Relaxed structures: Im-3m Ta(100) on I4/mcm Hf2Si(001)

4 cells of Ta(100) on 1 of Hf2Si(001), with [010] along [100]; the film is strained by −0.8% and −0.8% in the plane and +1.2% along its normal. The learned potential PET-MAD placed the film on the substrate, for up to three pairs of terminations. DFT then relaxed up to 6 Å on each side of the interface, with the rest of the substrate held and the rest of the film rigid, and the same atoms of each slab alone.

The strained slab of Im-3m Ta(100) alone (Ta28), relaxed in r2SCAN+rVV10:
28
Lattice="6.5379 0 0 0 6.5379 0 0 0 23.04" pbc="T T F"
Ta 1.634 1.641 6.682
Ta 4.903 1.641 6.682
Ta 1.634 4.91 6.682
Ta 4.903 4.91 6.682
Ta 0 0.007 8.163
Ta 3.269 0.007 8.163
Ta 0 3.276 8.163
Ta 3.269 3.276 8.163
Ta 1.635 1.641 9.823
Ta 4.904 1.641 9.823
Ta 1.635 4.91 9.823
Ta 4.904 4.91 9.823
Ta 0.001 0.007 11.516
Ta 3.27 0.007 11.516
Ta 0.001 3.276 11.516
Ta 3.27 3.276 11.516
Ta 1.633 1.639 13.21
Ta 4.902 1.639 13.21
Ta 1.633 4.908 13.21
Ta 4.902 4.908 13.21
Ta 3.266 0.004 14.886
Ta 6.535 0.004 14.886
Ta 3.266 3.273 14.886
Ta 6.535 3.273 14.886
Ta 1.63 1.64 16.349
Ta 4.899 1.64 16.349
Ta 1.63 4.909 16.349
Ta 4.899 4.909 16.349

The interface (Hf20Si10Ta28), relaxed in r2SCAN+rVV10:
58
Lattice="6.5379 0 0 0 6.5379 0 0 0 38.4" pbc="T T F"
Si 6.536 0.005 7.558
Si 3.271 3.27 7.557
Hf 2.174 1.095 8.697
Hf 5.445 2.179 8.703
Hf 1.094 4.365 8.694
Hf 4.362 5.445 8.695
Si 0.001 0 10.007
Si 3.267 3.271 10.007
Hf 4.286 1.019 11.279
Hf 1.018 2.25 11.281
Hf 5.519 4.287 11.28
Hf 2.249 5.52 11.283
Si 0 0 12.592
Si 3.269 3.269 12.592
Hf 2.246 1.023 13.882
Hf 5.515 2.246 13.882
Hf 1.023 4.292 13.882
Hf 4.292 5.515 13.882
Si 0 0 15.145
Si 3.269 3.269 15.145
Hf 4.3 1.031 16.401
Hf 1.031 2.238 16.401
Hf 5.507 4.3 16.401
Hf 2.237 5.507 16.401
Si 0 0.001 17.791
Si 3.269 3.27 17.791
Hf 1.819 1.452 19.218
Hf 5.088 1.821 19.217
Hf 1.45 4.721 19.218
Hf 4.719 5.089 19.217
Ta 6.537 0.003 21.017
Ta 3.268 3.272 21.017
Ta 3.27 0.001 21.153
Ta 0.002 3.269 21.153
Ta 1.645 1.627 22.721
Ta 4.914 1.647 22.721
Ta 1.625 4.896 22.721
Ta 4.894 4.916 22.721
Ta 0 0.003 24.405
Ta 3.269 0.003 24.372
Ta 0 3.272 24.372
Ta 3.269 3.272 24.405
Ta 1.635 1.637 26.052
Ta 4.904 1.637 26.052
Ta 1.635 4.906 26.052
Ta 4.904 4.906 26.052
Ta 3.267 0.001 27.746
Ta 6.536 0.001 27.746
Ta 3.267 3.27 27.746
Ta 6.536 3.27 27.746
Ta 1.631 1.635 29.422
Ta 4.9 1.635 29.422
Ta 1.631 4.904 29.422
Ta 4.9 4.904 29.422
Ta 3.263 0.002 30.885
Ta 6.532 0.002 30.885
Ta 3.263 3.271 30.885
Ta 6.532 3.271 30.885

The interface (Hf20Si10Ta28), relaxed in r2SCAN+rVV10:
58
Lattice="6.5379 0 0 0 6.5379 0 0 0 38.4" pbc="T T F"
Si 3.275 3.272 7.291
Hf 2.204 1.096 8.502
Hf 5.445 2.21 8.509
Hf 1.098 4.335 8.502
Hf 4.327 5.446 8.507
Si 0.001 0 9.7
Si 3.268 3.27 9.762
Hf 4.293 1.018 11.002
Hf 1.019 2.244 11.005
Hf 5.521 4.294 11.004
Hf 2.244 5.521 11.007
Si 0.001 0 12.301
Si 3.271 3.269 12.334
Hf 2.246 1.023 13.607
Hf 5.515 2.246 13.607
Hf 1.023 4.292 13.607
Hf 4.292 5.515 13.607
Si 0 0 14.904
Si 3.269 3.269 14.894
Hf 4.29 1.026 16.168
Hf 1.026 2.248 16.169
Hf 5.511 4.29 16.169
Hf 2.247 5.511 16.169
Si 6.537 0 17.458
Si 3.269 3.268 17.475
Hf 2.24 1.024 18.766
Hf 5.512 2.24 18.768
Hf 1.025 4.297 18.766
Hf 4.297 5.512 18.767
Si 3.268 3.268 20.201
Ta 4.671 1.265 21.265
Ta 1.266 1.861 21.264
Ta 5.268 4.673 21.265
Ta 1.863 5.269 21.264
Ta 3.267 3.266 22.952
Ta 6.536 6.535 23.049
Ta 6.536 3.265 23.081
Ta 3.268 6.534 23.082
Ta 4.881 1.619 24.686
Ta 1.62 1.652 24.685
Ta 1.654 4.912 24.685
Ta 4.914 4.879 24.685
Ta 3.267 3.265 26.331
Ta 6.536 3.265 26.331
Ta 3.267 6.534 26.331
Ta 6.536 6.534 26.331
Ta 1.63 1.629 28.025
Ta 4.899 1.629 28.025
Ta 1.63 4.897 28.025
Ta 4.899 4.897 28.025
Ta 3.263 3.262 29.701
Ta 6.532 3.262 29.701
Ta 3.263 6.531 29.701
Ta 6.532 6.531 29.701
Ta 1.627 1.63 31.165
Ta 4.896 1.63 31.165
Ta 1.627 4.899 31.165
Ta 4.896 4.899 31.165
